Relaxed surfaces of Ga4SbAs3 (P-43m)

Miller indices refer to the conventional cell with roughly a = 5.9 Å. A slab's termination, or an adsorbate's site, needn't be the most stable one. Unless it was free, the lattice is the bulk crystal's, which may come from another functional.

A (111) slab (24 As, 32 Ga and 8 Sb atoms), relaxed in r2SCAN+rVV10 with the first 16 atoms held:
64
Lattice="8.1522 0 0 0 14.12 0 0 0 27.5924" pbc="T T F"
Ga 1.97 3.569 13.796
Ga 6.182 3.569 13.796
Ga 0 6.981 13.796
Ga 2.106 10.629 13.796
Ga 6.046 10.629 13.796
Ga 4.076 14.041 13.796
Ga 0 0 13.908
Ga 4.076 7.06 13.908
As 0 2.353 14.656
Sb 4.076 2.353 14.656
As 2.038 5.883 14.656
As 6.114 5.883 14.656
Sb 0 9.413 14.656
As 4.076 9.413 14.656
As 2.038 12.943 14.656
As 6.114 12.943 14.656
Sb 7.784 4.893 7.79
Sb 3.28 12.046 7.836
Ga 8.059 2.278 7.893
Ga 4.06 2.387 7.874
Ga 2.112 5.649 7.892
Ga 0.091 9.493 7.879
Ga 4.166 9.553 7.901
As 6.018 0.93 7.985
As 2.037 1.047 7.993
As 4.345 4.776 7.988
As 6.203 8.177 7.96
As 0.571 11.829 7.961
As 2.126 8.122 8.07
Ga 6.014 1.167 10.437
Ga 6.217 8.327 10.437
Ga 0.08 11.641 10.402
Ga 4.001 11.777 10.424
Ga 2.108 1.226 10.458
Ga 4.098 4.584 10.456
Ga 8.107 4.709 10.452
Ga 1.981 8.249 10.568
As 6.122 3.486 11.34
As 2.013 3.552 11.319
Sb 4.133 7.034 11.333
As 8.136 7.044 11.338
As 6.104 10.648 11.264
Sb 0 14.089 11.324
As 4.053 14.105 11.343
As 2.057 10.565 11.382
Ga 2.053 5.988 17.046
Ga 6.106 5.985 17.046
Ga 0.002 2.349 17.091
Ga 2.14 12.869 17.079
Ga 6.01 12.875 17.08
Ga 4.084 9.433 17.175
Ga 4.074 2.435 17.406
Ga 8.146 9.262 17.372
As 1.953 1.094 17.945
As 6.2 1.099 17.945
As 8.15 11.834 17.853
As 4.078 4.854 18.067
As 2.108 8.208 18.085
As 6.044 8.199 18.1
Sb 0.004 4.741 18.265
Sb 4.077 11.745 18.438
Ga 8.151 14.026 19.095
Ga 2.228 6.115 19.875
Ga 5.928 6.097 19.879
